Relaxed surfaces of Ti8N12Mo3 (C2/m)

Miller indices refer to the conventional cell with roughly a = 5.1 Å, b = 8.8 Å, c = 20.2 Å, beta = 94.8°. A slab's termination, or an adsorbate's site, needn't be the most stable one. Unless it was free, the lattice is the bulk crystal's, which may come from another functional.

A (001) slab (12 Mo, 48 N and 32 Ti atoms), relaxed in r2SCAN:
92
Lattice="5.0902 0 0 -0.0032 8.8184 0 0 0 34.8716" pbc="T T F"
Ti 0.045 -0.001 7.675
N 1.66 -0.001 8.611
N 4.301 1.4 8.57
N 4.298 7.417 8.57
N 1.707 2.925 8.71
N 4.238 4.409 8.702
N 1.706 5.892 8.71
Mo 3.385 2.968 9.795
Mo 3.384 5.849 9.795
Mo 3.368 -0.001 9.874
Mo 0.874 1.513 9.898
Mo 0.87 4.408 9.87
Mo 0.872 7.304 9.898
N 4.228 1.485 11.168
N 1.729 2.958 11.221
N 4.247 4.408 11.204
N 1.728 5.858 11.221
N 4.226 7.331 11.168
N 1.676 8.817 11.209
Ti 5.084 0 12.533
Ti 2.555 1.47 12.546
Ti 5.083 2.937 12.544
Ti 5.083 5.879 12.544
Ti 2.554 7.346 12.546
Ti 2.547 4.408 12.557
N 0.846 1.468 13.705
N 3.396 2.937 13.715
N 0.845 4.408 13.709
N 3.395 5.88 13.715
N 0.845 7.348 13.704
N 3.394 8.817 13.71
Ti 4.238 1.467 14.946
Ti 1.7 2.939 14.945
Ti 4.241 4.408 14.945
Ti 1.699 5.877 14.947
Ti 4.236 7.349 14.947
Ti 1.695 8.817 14.932
N 2.545 1.467 16.201
N 0 2.938 16.2
N 2.545 4.408 16.204
N 0 5.879 16.199
N 2.543 7.349 16.202
N -0.001 8.817 16.201
Ti 3.391 0 17.436
Ti 0.851 1.468 17.433
Ti 3.393 2.938 17.436
Ti 0.845 4.409 17.438
Ti 3.395 5.877 17.436
Ti 0.846 7.347 17.436
N 4.241 1.469 18.668
N 1.695 2.939 18.672
N 4.242 4.409 18.671
N 1.694 5.878 18.671
N 4.24 7.346 18.669
N 1.693 8.816 18.673
Ti 5.087 -0.001 19.924
Ti 2.545 1.468 19.927
Ti 5.086 2.938 19.927
Ti 2.548 4.41 19.925
Ti -0.003 5.878 19.94
Ti 2.547 7.346 19.925
N 0.85 1.468 21.163
N 3.39 2.94 21.157
N 0.85 4.409 21.166
N 3.389 5.878 21.162
N 0.848 7.346 21.167
N 3.388 8.815 21.157
Ti 4.24 1.468 22.315
Ti 1.703 2.939 22.327
Ti 4.231 4.406 22.325
Ti 1.702 5.877 22.338
Ti 4.229 7.349 22.325
Ti 1.7 8.816 22.328
N 5.059 0.018 23.65
N 2.539 1.468 23.667
N 5.058 2.918 23.65
N 2.558 4.391 23.704
N 0.017 5.878 23.662
N 2.557 7.364 23.704
Mo 0.826 1.468 25.001
Mo 0.822 4.364 24.973
Mo 3.419 5.877 24.998
Mo 0.821 7.391 24.974
Mo 3.402 0.028 25.077
Mo 3.401 2.908 25.077
N 2.548 1.468 26.169
N 5.079 2.952 26.162
N 5.077 8.803 26.162
N 2.486 4.477 26.301
N 0.036 5.877 26.261
N 2.485 7.278 26.301
Ti 1.651 5.877 27.197

A (001) slab with Mo6N12Ti3 beyond the crystal's formula (12 Mo, 36 N and 19 Ti atoms), relaxed in r2SCAN:
67
Lattice="5.0902 0 0 -2.5435 4.4092 0 0 0 45.2664" pbc="T T F"
Ti 0.001 0.001 7.857
N 3.448 0.001 8.751
N 0.823 1.424 8.751
N -1.722 2.987 8.751
Mo 1.748 0.001 10.044
Mo -0.872 1.515 10.044
Mo 1.673 2.897 10.044
N 3.474 0.002 11.262
N 0.81 1.403 11.262
N -1.734 3.01 11.262
Ti 0.001 0.002 12.507
N 1.63 0.001 13.846
N -0.813 1.413 13.846
N 1.733 3 13.846
Mo 3.382 0.002 15.061
Mo 0.856 1.482 15.061
Mo -1.689 2.931 15.061
N 1.691 0.002 16.394
N -0.844 1.466 16.394
N 1.702 2.947 16.394
Ti 0.001 0.001 17.74
Ti 2.546 1.472 17.745
Ti 0.002 2.941 17.745
N 3.394 0.001 18.906
N 0.85 1.472 18.906
N -1.695 2.941 18.906
Ti 1.697 0.001 20.139
Ti -0.847 1.47 20.139
Ti 1.699 2.941 20.141
N 0.001 0.001 21.4
N 2.546 1.471 21.398
N 0.002 2.941 21.398
Ti 3.394 0.002 22.633
Ti 0.85 1.471 22.633
Ti -1.694 2.94 22.633
N 1.697 0.001 23.868
N -0.847 1.471 23.868
N 1.698 2.941 23.867
Ti 0 0 25.126
Ti 2.546 1.471 25.127
Ti 0.002 2.941 25.127
N 3.394 0.001 26.361
N 0.849 1.47 26.361
N -1.695 2.941 26.361
Ti 1.697 0.001 27.522
Ti -0.847 1.47 27.522
Ti 1.698 2.94 27.527
N 2.543 1.476 28.872
N 0.008 2.94 28.872
N 2.544 4.404 28.872
Mo 3.388 0.011 30.205
Mo 0.843 1.46 30.205
Mo -1.683 2.94 30.205
N 2.512 1.529 31.421
N 0.069 2.94 31.421
N 2.513 4.351 31.421
Ti 1.698 2.94 32.759
N 0.889 1.539 34.004
N 3.316 2.94 34.004
N 0.89 4.341 34.004
Mo 0.026 0.045 35.222
Mo 2.571 1.427 35.222
Mo -0.049 2.941 35.222
N 0.877 1.518 36.515
N 3.341 2.94 36.516
N 0.877 4.364 36.516
Ti 1.698 2.941 37.409

A (001) slab with Mo3N10Ti8 beyond the crystal's formula (24 Mo, 94 N and 64 Ti atoms), relaxed in r2SCAN:
182
Lattice="5.0902 0 0 -0.0032 8.8184 0 0 0 55.0432" pbc="T T F"
Ti 0.006 8.815 7.701
N 4.271 1.44 8.587
N 4.268 7.372 8.587
N 1.632 8.816 8.613
N 1.7 2.954 8.729
N 1.699 5.858 8.729
Mo 3.37 2.89 9.841
Mo 0.922 4.406 9.839
Mo 3.368 5.922 9.841
Mo 0.857 1.514 9.909
Mo 0.855 7.298 9.908
Mo 3.363 8.815 9.879
N 4.247 4.406 11.105
N 4.229 1.451 11.195
N 1.699 2.956 11.25
N 1.698 5.855 11.25
N 4.227 7.36 11.195
N 1.665 8.815 11.211
Ti 5.079 2.939 12.531
Ti 2.543 4.406 12.525
Ti 5.078 5.873 12.531
Ti 2.547 1.465 12.551
Ti 2.545 7.347 12.551
Ti 5.078 8.815 12.552
N 0.839 1.471 13.71
N 3.39 2.94 13.708
N 0.84 4.406 13.701
N 3.389 5.872 13.708
N 0.837 7.342 13.71
N 3.384 8.815 13.724
Ti 4.231 1.469 14.948
Ti 1.696 2.937 14.94
Ti 4.231 4.406 14.946
Ti 1.695 5.876 14.941
Ti 4.229 7.344 14.947
Ti 1.685 8.815 14.944
N 2.539 1.467 16.202
N 5.085 2.937 16.198
N 2.54 4.406 16.201
N 5.084 5.876 16.198
N 2.537 7.346 16.202
N 5.082 8.816 16.202
Ti 0.845 1.47 17.435
Ti 3.387 2.939 17.436
Ti 0.841 4.406 17.432
Ti 3.386 5.874 17.436
Ti 0.842 7.343 17.435
Ti 3.385 8.815 17.434
N 4.237 1.467 18.669
N 1.691 2.937 18.672
N 4.237 4.407 18.671
N 1.69 5.876 18.671
N 4.235 7.346 18.67
N 1.688 8.816 18.672
Ti 2.543 1.467 19.929
Ti 5.085 2.936 19.93
Ti 2.54 4.408 19.928
Ti 5.085 5.877 19.93
Ti 2.54 7.346 19.93
Ti 5.082 8.817 19.93
N 0.845 1.467 21.163
N 3.39 2.938 21.163
N 0.844 4.407 21.163
N 3.389 5.876 21.163
N 0.843 7.347 21.163
N 3.387 8.816 21.163
Ti 4.238 1.467 22.326
Ti 1.694 2.937 22.321
Ti 4.238 4.407 22.321
Ti 1.692 5.877 22.325
Ti 4.236 7.347 22.321
Ti 1.692 8.816 22.32
N 5.084 0.004 23.681
N 2.55 1.468 23.681
N 5.083 2.931 23.681
N 2.537 4.413 23.681
N 0.003 5.877 23.681
N 2.537 7.34 23.681
Mo 0.86 1.467 25.01
Mo 3.385 2.948 25.011
Mo 0.839 4.396 25.01
Mo 3.403 5.877 25.01
Mo 0.838 7.358 25.01
Mo 3.383 8.805 25.011
N 5.056 0.057 26.23
N 2.613 1.467 26.231
N 5.055 2.877 26.23
N 2.509 4.467 26.231
N 0.067 5.876 26.231
N 2.508 7.287 26.231
Ti 4.243 1.467 27.522
Ti 1.696 5.876 27.521
N 3.431 0.057 28.813
N 0.782 1.467 28.813
N 3.43 2.877 28.812
N 0.884 4.467 28.813
N 3.325 5.877 28.812
N 0.883 7.286 28.813
Mo 2.535 1.467 30.033
Mo 0.009 2.948 30.033
Mo 2.554 4.395 30.032
Mo 5.079 5.876 30.034
Mo 2.553 7.357 30.033
Mo 0.007 8.805 30.033
N 3.402 0.004 31.362
N 0.845 1.467 31.363
N 3.401 2.931 31.362
N 0.856 4.413 31.363
N 3.388 5.876 31.362
N 0.854 7.34 31.363
Ti 4.246 1.467 32.718
Ti 1.701 2.937 32.722
Ti 4.245 4.407 32.723
Ti 1.701 5.877 32.718
Ti 4.243 7.346 32.724
Ti 1.7 8.816 32.723
N 2.55 1.468 33.88
N 0.004 2.937 33.88
N 2.549 4.406 33.88
N 0.003 5.877 33.88
N 2.548 7.346 33.881
N 0.002 8.816 33.88
Ti 0.853 1.467 35.113
Ti 3.399 2.936 35.116
Ti 0.853 4.408 35.113
Ti 3.396 5.877 35.114
Ti 0.854 7.346 35.113
Ti 3.396 8.816 35.114
N 4.248 1.468 36.373
N 1.702 2.937 36.373
N 4.247 4.407 36.371
N 1.702 5.877 36.374
N 4.247 7.346 36.371
N 1.701 8.816 36.373
Ti 0.006 0 37.608
Ti 2.553 1.469 37.607
Ti 0.007 2.938 37.611
Ti 2.552 4.405 37.607
Ti 0.004 5.874 37.608
Ti 2.55 7.347 37.609
N 0.855 1.468 38.846
N 3.399 2.937 38.842
N 0.854 4.407 38.846
N 3.4 5.877 38.841
N 0.853 7.347 38.841
N 3.399 8.817 38.841
Ti 1.71 0 40.096
Ti 4.243 1.468 40.102
Ti 1.708 2.938 40.097
Ti 4.242 4.407 40.103
Ti 1.708 5.875 40.095
Ti 4.251 7.347 40.099
N 0.011 0.002 41.333
N 2.55 1.472 41.335
N 0.008 2.938 41.342
N 2.548 4.404 41.335
N 0.009 5.873 41.333
N 2.551 7.347 41.32
Ti 0.861 1.471 42.512
Ti 3.396 2.938 42.518
Ti 0.86 4.405 42.512
Ti 3.392 5.879 42.492
Ti 0.858 7.347 42.492
Ti 3.391 8.816 42.492
N 4.241 1.489 43.794
N 4.24 4.387 43.793
N 1.71 5.893 43.848
N 4.27 7.347 43.832
N 1.709 8.802 43.848
N 1.692 2.938 43.939
Mo 5.084 0.046 45.135
Mo 5.082 5.83 45.134
Mo 2.57 1.422 45.202
Mo 5.017 2.938 45.205
Mo 2.569 4.454 45.202
Mo 2.572 7.347 45.164
N 4.24 1.485 46.315
N 4.238 4.39 46.314
N 4.303 7.347 46.43
N 1.668 5.903 46.457
N 1.667 8.79 46.457
Ti 0.839 7.347 47.342

A (001) slab with Ti beyond the crystal's formula (6 Mo, 24 N and 17 Ti atoms), relaxed in r2SCAN:
47
Lattice="5.0902 0 0 -2.5435 4.4092 0 0 0 34.8716" pbc="T T F"
Ti 0.001 0.002 7.639
N 1.641 0.002 8.583
N -0.818 1.422 8.583
N 1.728 2.991 8.583
Mo 3.359 0.002 9.863
Mo 0.868 1.503 9.862
Mo -1.677 2.911 9.863
N 1.68 0.002 11.192
N -0.837 1.457 11.192
N 1.708 2.957 11.193
Ti 0.002 0.003 12.519
Ti 2.548 1.471 12.55
Ti 0.001 2.942 12.55
N 3.396 0.002 13.713
N 0.85 1.471 13.713
N -1.695 2.942 13.713
Ti 1.692 0.002 14.943
Ti -0.844 1.467 14.943
Ti 1.701 2.946 14.941
N 0.001 0.002 16.2
N 2.547 1.471 16.196
N 0.002 2.941 16.196
Ti 3.396 0 17.436
Ti 0.85 1.471 17.436
Ti -1.697 2.942 17.436
N 1.698 0.001 18.676
N -0.847 1.471 18.676
N 1.698 2.94 18.672
Ti 2.544 1.475 19.929
Ti 0.007 2.94 19.929
Ti 2.545 4.405 19.931
N 3.394 0 21.159
N 0.85 1.471 21.159
N -1.696 2.94 21.159
Ti 1.698 0 22.321
Ti -0.848 1.471 22.321
Ti 1.697 2.939 22.352
N 2.537 1.485 23.679
N 0.019 2.939 23.679
N 2.538 4.394 23.679
Mo 3.376 0.031 25.009
Mo 0.831 1.438 25.009
Mo -1.66 2.94 25.009
N 2.517 1.52 26.289
N 0.059 2.94 26.289
N 2.518 4.36 26.289
Ti 1.698 2.94 27.232
